Relaxed structures: C2/c Li3TaO4(001) on P21/c As2Se3(010)

3 cells of Li3TaO4(001) on 2 of As2Se3(010), with [010] along [100]; the film is strained by +1.8% and −4.2% in the plane and +1.5% along its normal. The learned potential PET-MAD placed the film on the substrate, for up to three pairs of terminations. DFT then relaxed up to 6 Å on each side of the interface, with the rest of the substrate held and the rest of the film rigid, and the same atoms of each slab alone.

The strained slab of C2/c Li3TaO4(001) alone (90 Li, 120 O and 30 Ta atoms), relaxed in r2SCAN+rVV10:
240
Lattice="-8.6126 0 0 -4.197 -12.1222 0 0 0 33.6" pbc="T T F"
O -6.951 -10.58 6.909
O -2.68 -6.538 6.912
O -7.024 -2.497 6.915
O -11.994 -10.42 6.997
O -7.727 -6.376 6.979
O -3.455 -2.339 6.989
Li -3.281 -8.415 7.118
Li -7.631 -4.371 7.101
Li -3.356 -0.334 7.106
Li -7.437 -8.724 7.223
Li -3.167 -4.68 7.23
Li -7.51 -0.639 7.24
Li -10.032 -10.412 7.37
Li -5.769 -6.369 7.366
Li -1.494 -2.33 7.371
Ta -5.18 -10.739 7.511
O -9.461 -8.555 7.497
Ta -9.521 -6.697 7.509
O -5.193 -4.515 7.497
Ta -5.252 -2.658 7.511
O -0.924 -0.474 7.5
O -5.321 -8.511 7.612
O -9.66 -4.469 7.613
O -5.39 -0.43 7.613
O -5.26 -10.499 9.424
O -9.598 -6.458 9.423
O -5.329 -2.418 9.424
O -9.599 -10.518 9.537
Ta -5.156 -8.318 9.535
O -5.333 -6.476 9.538
Ta -9.496 -4.279 9.536
O -1.061 -2.436 9.539
Ta -5.226 -0.238 9.536
Li -7.36 -10.523 9.585
Li -9.743 -8.612 9.562
O -3.271 -8.457 9.614
Li -3.089 -6.482 9.583
Li -5.481 -4.572 9.563
O -7.611 -4.417 9.619
Li -7.432 -2.442 9.584
Li -1.213 -0.532 9.564
O -3.341 -0.377 9.618
Li -11.652 -10.418 9.736
O -7.285 -8.483 9.683
Li -7.383 -6.376 9.748
O -3.013 -4.443 9.682
Li -3.114 -2.338 9.742
O -7.355 -0.402 9.681
O -5.428 -8.524 11.535
O -9.77 -4.484 11.536
O -5.5 -0.442 11.536
Ta -7.558 -8.623 11.632
O -9.442 -8.5 11.614
Li -2.939 -8.406 11.648
Ta -3.288 -4.582 11.631
O -5.172 -4.459 11.614
Ta -7.631 -0.54 11.631
O -0.902 -0.418 11.614
Li -5.325 -10.555 11.652
O -7.404 -10.488 11.698
Li -9.669 -6.515 11.655
O -3.134 -6.447 11.698
Li -7.281 -4.363 11.651
Li -5.398 -2.474 11.654
O -7.477 -2.405 11.698
Li -3.011 -0.323 11.65
O -11.682 -10.567 11.786
Li -9.579 -10.525 11.783
O -7.412 -6.526 11.787
Li -5.308 -6.485 11.784
O -3.142 -2.486 11.786
Li -1.039 -2.443 11.783
Li -5.282 -8.488 13.622
O -7.396 -8.42 13.626
Li -9.625 -4.447 13.622
O -3.126 -4.379 13.626
Li -5.355 -0.406 13.622
O -7.468 -0.338 13.626
Li -7.187 -10.61 13.749
O -3.102 -8.523 13.705
Li -2.917 -6.569 13.749
O -7.445 -4.482 13.705
Li -7.26 -2.528 13.749
O -3.175 -0.442 13.705
O -5.122 -10.489 13.8
Ta -11.852 -10.383 13.785
Li -9.648 -8.43 13.803
O -9.465 -6.448 13.8
Ta -7.582 -6.342 13.785
Li -5.378 -4.39 13.803
O -5.195 -2.408 13.8
Ta -3.312 -2.301 13.785
Li -1.108 -0.349 13.803
O -9.693 -10.483 13.857
O -5.423 -6.442 13.857
O -1.153 -2.401 13.857
O -11.553 -10.531 15.735
O -7.283 -6.49 15.735
O -3.013 -2.45 15.735
Ta -9.393 -10.631 15.806
O -7.51 -10.525 15.792
Li -5.437 -10.406 15.842
Li -7.321 -8.547 15.786
Ta -5.124 -6.59 15.806
O -3.24 -6.484 15.792
Li -9.779 -6.365 15.842
Li -3.051 -4.506 15.786
Ta -9.466 -2.55 15.806
O -7.583 -2.444 15.792
Li -5.509 -2.324 15.842
Li -7.394 -0.465 15.786
O -5.262 -8.448 15.885
O -9.605 -4.408 15.885
O -5.335 -0.367 15.885
O -9.582 -8.553 15.966
Li -3.074 -8.482 15.969
O -5.312 -4.512 15.966
Li -7.417 -4.441 15.969
O -1.042 -0.471 15.966
Li -3.147 -0.401 15.969
Li -11.658 -10.511 17.801
O -9.574 -10.441 17.805
Li -7.388 -6.47 17.801
O -5.304 -6.401 17.805
Li -3.119 -2.429 17.801
O -1.034 -2.36 17.805
O -5.254 -10.546 17.884
Li -5.449 -8.589 17.925
O -9.597 -6.505 17.884
Li -9.791 -4.548 17.925
O -5.327 -2.465 17.884
Li -5.522 -0.507 17.925
Li -7.3 -10.45 17.981
O -7.528 -8.482 17.98
O -2.96 -8.47 18.035
Ta -9.409 -8.359 17.965
Li -3.03 -6.409 17.981
O -7.303 -4.429 18.035
O -3.258 -4.441 17.98
Ta -5.139 -4.318 17.965
Li -7.373 -2.368 17.981
O -7.601 -0.4 17.98
O -3.033 -0.388 18.035
Ta -0.869 -0.278 17.965
O -9.71 -8.506 19.914
O -5.44 -4.465 19.914
O -1.17 -0.424 19.914
Li -9.631 -10.565 19.966
Ta -3.259 -8.619 19.983
O -5.141 -8.497 19.969
Li -7.21 -8.387 20.02
Li -5.361 -6.524 19.966
Ta -7.602 -4.578 19.983
O -9.483 -4.456 19.969
Li -2.94 -4.347 20.02
Li -1.091 -2.483 19.966
Ta -3.332 -0.537 19.983
O -5.213 -0.416 19.969
Li -7.282 -0.306 20.02
O -7.367 -10.575 20.144
O -11.687 -10.472 20.064
Li -5.276 -10.511 20.147
Li -9.619 -6.47 20.147
O -3.097 -6.534 20.144
O -7.417 -6.431 20.064
O -7.44 -2.493 20.144
Li -5.349 -2.429 20.147
O -3.147 -2.39 20.064
Li -9.585 -8.485 21.969
O -7.406 -8.515 22.047
O -3.087 -8.429 21.975
O -3.136 -4.474 22.047
O -7.43 -4.389 21.975
Li -5.315 -4.444 21.969
O -7.479 -0.433 22.047
Li -1.045 -0.403 21.969
O -3.16 -0.348 21.975
Li -11.524 -10.612 22.111
Ta -7.538 -10.373 22.137
Li -5.352 -8.435 22.113
Li -7.254 -6.572 22.111
Ta -3.268 -6.332 22.137
Li -9.695 -4.395 22.113
Li -2.984 -2.531 22.111
Ta -7.611 -2.292 22.137
Li -5.425 -0.354 22.113
O -9.42 -10.499 22.152
O -5.399 -10.476 22.212
O -5.15 -6.458 22.152
O -9.741 -6.435 22.212
O -5.471 -2.394 22.212
O -0.88 -2.417 22.152
Li -3.049 -8.572 24.041
Li -7.392 -4.532 24.041
Li -3.122 -0.491 24.041
O -11.843 -10.547 24.144
O -7.244 -10.524 24.082
O -7.573 -6.506 24.144
O -2.974 -6.483 24.082
O -3.303 -2.466 24.144
O -7.316 -2.443 24.082
Ta -5.117 -10.682 24.194
Li -9.781 -10.389 24.162
O -9.611 -8.488 24.222
Ta -9.459 -6.642 24.194
Li -5.512 -6.348 24.162
O -5.342 -4.447 24.222
Ta -5.189 -2.601 24.194
Li -1.242 -2.307 24.162
O -1.072 -0.407 24.222
O -5.224 -8.501 24.295
O -9.567 -4.46 24.295
O -5.297 -0.419 24.295
Li -7.447 -8.523 24.369
Li -3.177 -4.483 24.369
Li -7.52 -0.442 24.369
O -5.27 -10.477 26.123
O -9.612 -6.437 26.123
O -5.343 -2.396 26.123
Ta -5.193 -8.275 26.194
Ta -9.536 -4.234 26.194
Ta -5.266 -0.194 26.194
O -9.488 -10.454 26.252
O -5.218 -6.413 26.252
O -0.948 -2.373 26.252
Li -7.402 -10.367 26.435
Li -9.982 -8.579 26.361
Li -3.132 -6.327 26.435
Li -5.713 -4.538 26.361
Li -7.475 -2.286 26.435
Li -1.443 -0.497 26.361
Li -11.773 -10.551 26.474
Li -7.503 -6.51 26.474
Li -3.234 -2.469 26.474
O -7.03 -8.463 26.631
O -2.76 -4.423 26.631
O -7.103 -0.382 26.631
O -3.359 -8.521 26.678
O -7.702 -4.48 26.678
O -3.432 -0.439 26.678
